Relaxed surfaces of AlFe3O6 (Ia-3)

Miller indices refer to the conventional cell with roughly a = 9.3 Å. A slab's termination, or an adsorbate's site, needn't be the most stable one. Unless it was free, the lattice is the bulk crystal's, which may come from another functional.

A (111) slab (16 Al, 48 Fe and 96 O atoms), relaxed in r2SCAN+U:
160
Lattice="13.1404 0 0 -6.5587 11.3899 0 0 0 24.104" pbc="T T F"
O 0.048 1.722 7.071
O -5.043 10.466 7.081
O 5.083 10.546 7.072
O 3.361 1.714 7.409
O 10.021 2.055 7.398
O 6.398 7.616 7.413
O 6.377 1.853 7.486
O 8.347 4.571 7.5
O 5.019 4.928 7.489
O -1.876 4.588 7.615
O 3.584 7.455 7.629
O -1.637 10.745 7.614
Fe 8.218 2.61 7.829
Fe 4.757 2.967 7.814
Fe 6.778 5.777 7.812
Al -6.541 11.378 7.877
Fe 10.229 0.145 7.966
Fe 1.606 2.466 7.97
Fe -1.406 2.707 8.031
Fe 7.926 8.758 7.964
Fe -3.504 11.273 8.046
Fe 4.975 8.807 8.063
Al 6.502 0.091 8.165
Al 9.828 5.562 8.171
Al 3.421 5.716 8.17
Fe -0.316 5.523 8.323
O 1.453 6.334 8.295
O -1.766 6.991 8.316
Fe 1.998 8.334 8.32
Fe -1.633 8.933 8.324
O 0.404 9.479 8.317
O 8.282 0.568 8.501
O 2.943 3.937 8.511
O 8.544 6.879 8.5
O 0.302 3.664 8.828
O 3.283 9.805 8.844
O -3.521 9.299 8.852
O 1.443 0.785 8.987
O 11.724 0.839 8.998
O 6.571 9.743 8.994
O 5.168 2.931 9.739
O 8.077 2.985 9.743
O 6.557 5.461 9.741
O 6.276 0.093 10.004
O 9.95 5.376 10.004
O 3.553 5.916 10.003
O -1.743 3.163 10.255
O -0.302 5.671 10.28
O 1.838 8.251 10.274
O 4.751 8.278 10.253
O -1.466 8.823 10.283
O -2.921 11.342 10.256
Fe 8.013 1.07 10.492
Fe 3.539 3.912 10.484
Fe 1.636 6.315 10.541
Fe 8.229 6.389 10.476
Fe -1.875 6.847 10.521
Fe 0.326 9.607 10.504
Al -0.017 3.761 10.709
Al 6.593 3.792 10.706
Al -3.273 9.541 10.719
Al 3.368 9.477 10.714
Fe 1.915 0.76 10.901
Fe 4.929 1.227 10.941
Fe 11.539 1.26 10.884
Fe 9.638 3.633 10.936
Fe 5.21 6.53 10.926
Fe 6.322 9.366 10.919
O 0.327 1.941 11.145
O 1.726 4.421 11.183
O -3.572 7.685 11.188
O -5.022 10.169 11.157
O 1.909 10.655 11.183
O 4.783 10.687 11.153
O 9.578 1.669 11.489
O 3.258 2.258 11.494
O 6.939 7.452 11.482
O 6.612 2.13 11.673
O 5.114 4.609 11.663
O 8.017 4.64 11.67
O -1.396 6.741 12.434
O 1.506 6.771 12.441
O 0.008 9.251 12.431
O -0.318 3.928 12.622
O 3.362 9.123 12.61
O -2.957 9.711 12.615
O 4.712 0.726 12.921
O 11.642 1.212 12.947
O 10.192 3.695 12.916
O 4.894 6.96 12.921
O 1.838 0.693 12.951
O 6.294 9.439 12.959
Fe 0.299 2.014 13.185
Fe 1.41 4.85 13.178
Fe -3.017 7.747 13.168
Fe -4.918 10.12 13.22
Fe 1.692 10.153 13.164
Fe 4.705 10.621 13.204
Al 9.894 1.84 13.385
Al 3.252 1.903 13.39
Al 0.027 7.589 13.398
Al 6.638 7.619 13.395
Fe 6.295 1.773 13.6
Fe 8.496 4.534 13.583
Fe -1.608 4.992 13.628
Fe 4.985 5.065 13.563
Fe 3.081 7.468 13.62
Fe -1.392 10.31 13.613
O 9.542 0.038 13.848
O 8.087 2.558 13.821
O 4.782 3.129 13.83
O 6.923 5.709 13.824
O 8.363 8.218 13.849
O 1.87 3.103 13.851
O 3.067 5.464 14.101
O -3.329 6.005 14.1
O 0.344 11.287 14.1
O 0.063 5.92 14.363
O -1.456 8.396 14.361
O 1.452 8.449 14.365
O 0.05 1.638 15.11
O -5.104 10.541 15.106
O 5.177 10.595 15.117
O 3.337 1.575 15.26
O 10.142 2.082 15.252
O 6.318 7.716 15.276
O -1.924 4.501 15.603
O 3.678 7.443 15.593
O -1.661 10.812 15.603
O 6.216 1.902 15.787
Fe 8.253 2.448 15.781
Fe 4.623 3.046 15.784
O 8.386 4.39 15.788
O 5.167 5.046 15.808
Fe 6.936 5.858 15.781
Al 3.2 5.665 15.934
Al -3.207 5.819 15.933
Al 0.119 11.289 15.939
Fe 1.646 2.574 16.041
Fe 10.124 0.107 16.059
Fe -1.305 2.623 16.14
Fe 8.027 8.674 16.074
Fe 5.014 8.915 16.134
Fe -3.608 11.235 16.138
Al 0.021 0.002 16.228
Fe -0.157 5.603 16.293
Fe 1.864 8.413 16.29
Fe -1.597 8.77 16.276
O 8.258 0.635 16.491
O 3.037 3.925 16.475
O 8.497 6.792 16.489
O 1.602 6.452 16.615
O -1.726 6.81 16.604
O 0.244 9.527 16.618
O 0.223 3.764 16.691
O -3.401 9.326 16.706
O 3.26 9.666 16.695
O 1.538 0.835 17.033
O 11.663 0.914 17.023
O 6.572 9.658 17.033
